Relaxed structures: amorphous C91H9 at 2.441 g/cm³

A learned potential made each cell by melting and quenching, and DFT then relaxed it at 0 K.

A cell of the glass, at a fixed density (C98H10), relaxed in r2SCAN+rVV10:
108
Lattice="9.3124 0 0 0 9.3124 0 0 0 9.3124" pbc="T T T"
C 8.637 3.333 0.004
C 0.858 1.005 0.112
C 4.293 0.806 0.238
C 1.71 9.183 0.169
H 5.021 5.817 0.305
C 7.722 4.458 0.411
C 0.72 6.594 0.518
H 8.305 5.341 0.6
C 2.991 5.452 0.55
C 4.919 3.737 0.741
C 7.971 7.864 0.768
C 0.332 3.123 0.976
C 4.453 5.228 1.042
C 1.075 1.984 1.056
C 5.914 8.896 1.077
C 1.929 6.196 1.265
C 9.11 7.255 1.334
C 2.245 8.789 1.425
C 6.06 3.107 1.504
C 7.2 8.856 1.505
C 5.025 0.724 1.559
H 2.988 2.415 1.711
C 7.211 3.866 1.686
H 6.875 6.034 1.763
C 2.538 7.482 1.807
H 3.057 4.13 2.081
C 6.117 1.694 2.156
C 2.089 1.968 2.155
C 0.388 3.826 2.286
C 7.419 0.676 2.402
C 4.895 5.829 2.38
C 2.556 0.532 2.517
C 1.331 5.251 2.451
C 6.171 6.174 2.562
C 8.217 3.655 2.719
C 4.085 0.584 2.756
C 9.039 6.993 2.753
C 2.439 4.362 2.943
C 3.067 7.247 3.082
C 1.583 3.16 3.156
C 0.519 6.026 3.405
C 3.983 6.143 3.533
C 7.886 7.498 3.473
C 8.21 0.589 3.595
C 5.728 1.897 3.578
C 6.635 7.024 3.616
C 2.015 0.014 3.774
C 4.709 0.997 3.929
C 7.865 2.973 3.862
C 3.356 4.876 3.949
C 2.513 8.036 4.03
C 8.504 8.59 4.13
C 8.708 1.8 4.272
C 6.431 2.79 4.317
C 5.751 7.547 4.635
C 1.429 3.095 4.73
C 0.272 5.649 4.735
C 4.562 6.847 4.749
C 0.638 1.784 4.838
C 1.38 0.514 4.851
C 3.757 4.215 5.036
C 4.778 0.414 5.33
H 3.259 2.111 5.363
C 0.683 4.334 5.437
C 2.391 7.692 5.366
C 5.969 8.765 5.409
C 2.817 3.087 5.476
C 6.034 3.494 5.517
C 9.071 8.105 5.47
H 3.853 9.217 5.548
C 8.899 6.511 5.63
H 9.016 3.911 5.708
C 5.049 4.459 5.756
C 1.268 8.569 5.812
C 3.548 7.088 5.854
C 6.984 0.053 6.236
C 8.33 8.982 6.447
C 5.103 1.318 6.473
C 7.067 3.621 6.552
C 5.748 5.493 6.665
C 6.546 1.302 6.778
C 1.45 4.539 6.751
C 7.107 5.047 6.769
C 8.173 6.057 6.754
C 2.56 3.625 6.868
H 3.09 1.115 6.997
C 7.376 2.449 7.237
C 4.022 7.192 7.179
C 1.16 8.897 7.209
C 4.073 1.442 7.313
C 9.213 0.194 7.392
C 5.36 6.668 7.406
C 1.401 5.35 7.889
C 8.492 6.633 8.021
C 3.303 3.894 8.052
C 3.398 8.12 8.09
C 2.052 8.64 8.208
C 8.384 2.351 8.336
C 9.186 1.186 8.409
C 0.478 6.297 8.487
C 6.154 7.315 8.451
C 4.256 1.819 8.679
C 2.593 4.97 8.668
C 7.533 7.263 8.844
C 4.265 3.213 8.938
H 6.927 4.642 9.009
C 4.241 8.752 8.96
C 5.469 8.211 9.273

A cell of the glass, at a fixed density (C99H10), relaxed in r2SCAN+rVV10:
109
Lattice="9.3437 0 0 0 9.3437 0 0 0 9.3437" pbc="T T T"
H 4.811 6.465 0.048
C 3.411 1.136 0.129
C 7.448 3.901 0.105
C 8.408 2.903 0.296
C 3.86 6.041 0.352
C 7.147 6.63 0.403
C 7.333 8.082 0.393
H 6.6 1.273 0.525
C 4.584 0.33 0.618
C 1.307 0.497 0.906
H 5.769 2.584 1.018
C 0.178 6.136 0.957
C 1.758 2.895 1.123
C 0.011 9.192 1.11
C 3.088 2.192 1.345
C 7.979 5.936 1.421
C 7.57 4.467 1.47
C 3.285 6.628 1.473
C 8.794 3.44 1.657
C 0.877 3.961 1.687
C 1.139 5.305 1.67
C 4.646 8.763 1.662
C 7.109 8.845 1.684
C 1.793 1.513 1.838
C 5.384 3.19 1.811
C 8.123 0.432 1.879
C 4.075 2.928 2.245
C 6.25 4.216 2.236
C 3.773 7.75 2.247
C 2.28 5.978 2.288
C 0.242 8.443 2.422
C 5.916 8.904 2.384
C 7.817 6.518 2.8
C 7.881 1.412 2.886
C 8.515 2.663 2.904
C 1.581 1.167 3.208
C 8.682 7.56 3.155
C 5.871 4.992 3.327
C 3.672 3.622 3.436
C 0.894 9.297 3.403
C 5.792 0.248 3.638
C 2.404 6.393 3.61
C 3.384 7.52 3.616
C 6.797 6.078 3.697
C 6.841 1.213 3.876
C 8.465 3.454 4.011
H 8.89 4.446 3.951
C 4.666 4.555 4.022
C 2.408 3.381 4.144
C 1.869 2.019 4.296
C 8.681 8.03 4.472
C 4.739 0.03 4.59
C 0.313 9.033 4.641
C 3.879 8.25 4.717
C 1.697 5.792 4.762
C 6.77 2.081 4.986
C 1.673 4.355 4.968
C 6.848 6.598 5.022
C 7.685 3.133 5.116
H 4.783 2.508 5.165
C 4.316 4.908 5.332
C 7.885 7.473 5.418
C 1.332 1.645 5.534
C 0.513 0.508 5.719
H 3.467 4.38 5.728
C 1.047 6.547 5.736
C 5.545 2.07 5.849
H 1.272 7.598 5.754
C 4.86 0.701 5.951
C 0.835 3.932 6.012
C 4.746 5.864 6.227
C 6.059 6.341 6.159
C 7.743 4 6.278
C 3.753 7.978 6.282
C 9.017 4.731 6.438
C 9.268 6.125 6.544
C 1.152 2.588 6.66
C 4.992 8.824 6.846
C 3.637 6.611 6.892
C 8.247 7.337 6.867
C 3.799 0.743 7.049
H 8.367 2.207 6.957
C 5.608 3.009 7.031
C 9.273 0.415 7.054
C 2.977 8.928 7.124
C 6.675 3.877 7.178
C 9.307 1.921 7.42
C 6.719 6.934 7.364
C 6.02 8.242 7.683
C 8.814 8.621 7.686
C 2.279 2.801 7.851
C 2.676 6.304 7.897
C 3.589 1.806 8.082
C 4.53 3.008 8.103
C 3.349 3.948 8.081
C 2.195 8.616 8.229
H 5.69 1.345 8.41
C 6.86 4.613 8.418
C 1.734 7.285 8.484
C 6.813 6.018 8.566
C 3.165 5.164 8.695
C 0.068 2.469 8.759
C 6.446 8.817 8.8
C 1.362 2.773 9.049
H 5.048 3.153 9.047
C 8.871 8.3 9.231
C 2.195 0.246 9.304
C 5.873 0.731 9.272
C 0.528 7.08 9.334

A cell of the glass, at a fixed density (C100H10), relaxed in r2SCAN+rVV10:
110
Lattice="9.3748 0 0 0 9.3748 0 0 0 9.3748" pbc="T T T"
C 4.947 1.963 0.426
C 8.539 6.616 0.42
C 8.848 0.403 0.612
C 6.32 1.694 0.613
C 0.155 8.59 0.609
H 5.882 7.666 0.724
H 5.899 3.883 1.232
C 3.999 1.872 1.456
C 8.873 7.6 1.469
C 7.939 0.389 1.723
C 5.292 4.628 1.723
C 3.34 3.078 1.839
C 6.902 1.25 1.905
H 0.313 7.077 1.897
C 3.927 4.336 1.994
H 6.963 5.874 2.002
C 3.264 0.778 2.117
H 7.705 3.716 2.226
C 5.899 5.766 2.155
C 2.101 2.75 2.407
C 1.969 1.329 2.475
C 3.12 5.366 2.55
C 8.319 8.58 2.532
C 1.193 3.717 2.83
C 1.724 5.104 2.841
C 3.721 6.654 2.771
C 5.205 6.845 2.767
C 3.629 9.001 2.768
C 2.857 7.781 2.912
C 0.928 0.766 3.194
C 6.342 1.671 3.21
C 0.97 6.23 3.246
C 1.49 7.591 3.154
C 9.365 3.074 3.3
C 7.996 3.675 3.292
C 5.848 7.966 3.364
C 0.49 8.714 3.417
C 0.012 1.724 3.647
C 9.008 6.072 3.684
C 7.369 8.219 3.662
C 4.823 9.033 3.71
C 5.299 1.083 3.818
C 8.154 4.999 3.863
C 6.884 2.872 4.062
C 8.335 7.212 4.385
C 5.672 3.696 4.516
C 4.51 1.76 4.819
C 7.233 5.377 4.82
C 9.2 8.316 4.782
C 8.669 1.316 4.884
C 4.438 3.171 4.907
C 5.966 4.952 4.947
H 5.097 6.78 5.027
C 8.053 9.298 4.977
C 4.085 8.919 5.124
C 7.529 2.198 5.325
C 3.337 3.993 5.437
C 3.606 5.415 5.533
C 7.737 6.509 5.531
C 3.919 0.861 5.642
C 5.009 5.851 5.587
C 2.868 6.58 5.655
C 2.04 3.466 5.787
C 0.831 8.076 5.825
C 0.701 1.193 5.854
C 1.491 6.749 5.941
C 3.574 7.884 5.869
C 1.799 2.031 6.007
C 7.212 0.118 6.241
C 0.943 4.262 6.171
C 0.686 5.637 6.263
C 1.176 9.268 6.338
C 6.889 1.576 6.412
H 0.099 3.661 6.501
C 8.737 6.093 6.62
C 6.862 6.988 6.628
C 2.995 1.298 6.726
H 7.394 4.102 6.817
C 6.669 8.442 6.893
C 5.586 6.18 6.998
C 3.195 8.212 7.229
C 2.34 0 7.305
C 6.475 3.875 7.323
C 7.87 6.48 7.581
C 6.209 2.472 7.68
C 5.562 4.814 7.659
C 3.367 2.225 7.846
C 5.09 7.146 8.055
C 5.838 8.463 8.056
C 3.662 7.296 8.213
C 4.393 4.267 8.328
C 4.669 2.678 8.422
H 5.343 9.351 8.422
C 2.162 2.607 8.528
C 1.74 0.138 8.619
C 3.117 4.879 8.678
C 1.271 1.474 8.847
C 2.814 6.321 8.762
C 7.049 2.162 8.915
C 1.96 3.998 8.895
C 7.511 6.708 8.929
C 8.435 2.599 9.105
C 8.782 3.905 9.123
H 7.937 4.57 9.087
C 1.543 6.86 9.096
C 6.197 7.4 9.101
C 0.669 4.576 9.203
C 1.254 8.325 9.208
C 9.344 1.532 9.338
C 0.486 5.991 9.364

A cell of the glass, at a fixed density (C100H10), relaxed in r2SCAN+rVV10:
110
Lattice="9.3748 0 0 0 9.3748 0 0 0 9.3748" pbc="T T T"
C 2.951 3.558 0.047
C 7.095 7.013 0.112
C 5.511 8.839 0.136
C 8.304 3.294 0.276
C 9.355 8.414 0.271
C 0.637 1.5 0.581
C 5.972 2.929 0.634
H 3.806 6.925 0.561
C 1.137 5.261 1.011
C 4.745 2.098 1.058
C 1.104 7.896 1.075
C 8.177 4.35 1.169
C 1.784 6.586 1.222
C 6.241 0.059 1.297
C 5.864 4.099 1.382
C 3.612 3.19 1.504
C 3.311 6.716 1.5
C 9.289 5.057 1.629
C 7.16 7.25 1.628
C 1.299 1.032 1.737
C 6.958 4.815 1.722
C 1.731 9.052 1.693
C 5.734 1.23 1.886
C 4.551 4.234 2.039
C 7.207 8.602 2.032
C 4.038 5.639 2.3
C 3.698 7.868 2.398
C 2.881 8.936 2.478
C 6.865 6.079 2.567
C 2.696 2.956 2.767
C 1.806 1.683 2.986
C 9.176 5.323 3.025
C 5.28 6.206 3.135
C 7.973 9.236 3.137
C 6.211 1.631 3.333
C 4.8 7.644 3.252
C 2.789 0.515 3.594
C 4.845 3.756 3.573
C 2.223 4.236 3.589
C 3.263 5.399 3.643
C 8.05 5.989 3.562
H 0.451 8.152 3.567
C 7.494 1.084 3.725
C 0.923 4.976 3.753
C 9.169 8.977 3.769
C 3.69 2.787 3.927
C 6.068 3.018 3.915
C 5.132 0.708 3.979
C 3.957 1.333 4.006
C 5.352 8.629 4.076
C 4.692 5.138 4.186
C 1.027 1.785 4.279
C 2.504 6.381 4.439
C 1.209 5.94 4.739
C 2.532 8.961 4.74
C 0.113 0.697 4.785
C 8.217 1.511 4.809
C 8.235 6.582 4.829
C 2.603 3.438 4.893
C 6.78 3.429 5.042
C 2.74 7.649 4.986
C 6.301 8.143 4.954
C 1.519 2.514 5.297
C 7.199 7.395 5.314
C 0.116 6.536 5.441
C 7.906 2.683 5.594
C 5.048 5.221 5.603
H 2.953 4.039 5.722
C 6.341 4.558 5.819
H 5.101 6.253 5.931
C 2.188 9.252 6.144
C 0.747 0.438 6.204
H 4.314 4.736 6.245
H 6.502 0.629 6.55
C 2.604 7.817 6.518
C 1.211 1.934 6.718
C 8.543 3.164 6.764
C 7.136 5.099 6.775
C 0.262 6.756 6.916
C 3.06 0.653 7.013
C 8.359 4.529 7.13
C 9.066 9.246 7.111
H 6.838 6.04 7.213
C 1.716 6.956 7.215
C 6.359 1.351 7.348
H 5.481 1.984 7.3
C 3.906 7.908 7.322
C 2.513 1.791 7.492
C 8.781 7.957 7.476
C 0.062 2.335 7.65
C 0.056 5.356 7.58
C 4.016 9.255 7.64
C 2.261 5.969 7.951
C 8.679 0.966 8.079
C 4.579 6.969 8.086
C 1.239 5 8.212
C 7.267 1.473 8.323
C 3.675 5.761 8.266
C 3.116 2.262 8.68
H 4.969 4.231 8.796
C 3.941 4.544 8.783
C 4.538 0.264 8.858
C 8.323 7.739 8.874
C 5.711 7.556 8.986
C 0.342 2.869 9.209
C 0.039 0.453 9.283
C 4.085 1.474 9.301
C 7.156 2.549 9.323
C 1.455 4.066 9.344
H 7.149 5.94 9.283

A cell of the glass, at a fixed density (C100H10), relaxed in r2SCAN+rVV10:
110
Lattice="9.3748 0 0 0 9.3748 0 0 0 9.3748" pbc="T T T"
C 9.21 3.652 0.03
C 7.158 0.368 0.06
C 4.224 1.265 0.117
C 9.062 2.209 0.084
C 5.339 2.39 0.107
C 5.789 5.243 0.157
C 8.136 4.536 0.494
C 0.587 7.29 0.635
C 0.834 0.23 0.673
C 0.721 1.612 0.875
C 1.479 5.08 0.936
C 4.896 7.127 0.934
C 4.604 8.45 0.97
C 8.412 5.563 1.432
C 6.979 0.485 1.527
C 5.824 2.677 1.488
C 5.359 5.06 1.495
C 0.52 6.039 1.492
C 0.816 8.462 1.511
H 3.305 4.132 1.564
C 3.6 0.969 1.66
C 2.594 4.916 1.755
C 1.425 2.128 1.999
C 4.957 6.339 2.01
C 7.332 8.691 2.029
C 4.086 9.085 2.015
C 6.632 1.753 2.142
C 5.491 3.882 2.167
C 2.569 1.43 2.479
H 0.052 3.714 2.479
C 7.744 6.246 2.622
C 1.464 8.05 2.633
C 1.274 6.557 2.819
C 7.305 7.584 2.783
C 0.764 2.998 2.87
C 2.509 5.671 2.878
C 4.549 6.874 3.296
C 3.891 8.378 3.287
C 7.1 2.082 3.46
H 8.357 0.402 3.591
C 5.462 3.945 3.611
C 2.349 8.57 3.719
C 8.115 5.552 3.84
C 3.568 5.816 3.878
C 2.406 0.802 3.999
C 6.793 3.411 3.985
C 7.936 1.26 4.102
C 0.701 2.715 4.198
C 7.935 4.203 4.204
C 0.85 6.707 4.248
C 6.623 7.919 4.184
C 4.583 9.316 4.237
C 4.493 4.597 4.329
C 5.567 6.901 4.452
H 6.06 5.952 4.584
C 5.893 9.147 4.637
C 1.228 1.479 4.697
C 9.083 6.228 4.748
C 3.71 0.868 4.796
H 7.477 7.787 4.841
C 9.206 3.692 4.941
H 0.522 4.535 4.916
C 1.987 7.469 4.947
C 3.241 6.629 5.131
C 8.281 1.357 5.517
C 0.348 0.866 5.563
C 4.597 7.163 5.588
C 6.208 0.376 5.846
C 4.358 4.668 5.763
C 4.112 1.61 5.924
C 0.34 8.935 6.09
C 8.734 6.125 6.157
C 1.565 8.129 6.25
H 4.619 8.052 6.198
C 4.111 6.003 6.286
C 7.55 0.337 6.443
C 5.454 1.439 6.352
C 8.82 3.6 6.408
H 2.352 8.863 6.419
C 7.871 2.466 6.499
C 8.457 8.548 6.509
C 3.317 2.567 6.702
C 3.733 3.891 6.685
C 8.316 4.937 6.798
C 8.181 7.219 6.835
H 0.348 3.334 6.976
C 6.376 2.302 7.179
H 1.338 6.149 7.251
C 7.62 1.443 7.512
C 1.585 7.169 7.52
C 3.6 5.97 7.654
C 3.172 4.653 7.795
C 7.394 5.269 7.795
C 7.303 6.707 7.797
C 2.571 2.482 7.902
C 3.035 7.226 8.052
C 2.468 0.109 8.415
C 3.491 8.481 8.373
C 6.069 3.019 8.481
C 2.29 3.764 8.475
C 6.352 7.458 8.477
C 2.978 1.356 8.655
C 0.869 7.68 8.715
C 6.178 8.854 8.711
C 1.145 9.082 8.789
C 8.04 1.294 8.882
C 6.822 4.406 8.901
C 4.707 9.155 9.088
C 5.497 6.553 9.174
C 1.198 4.154 9.326
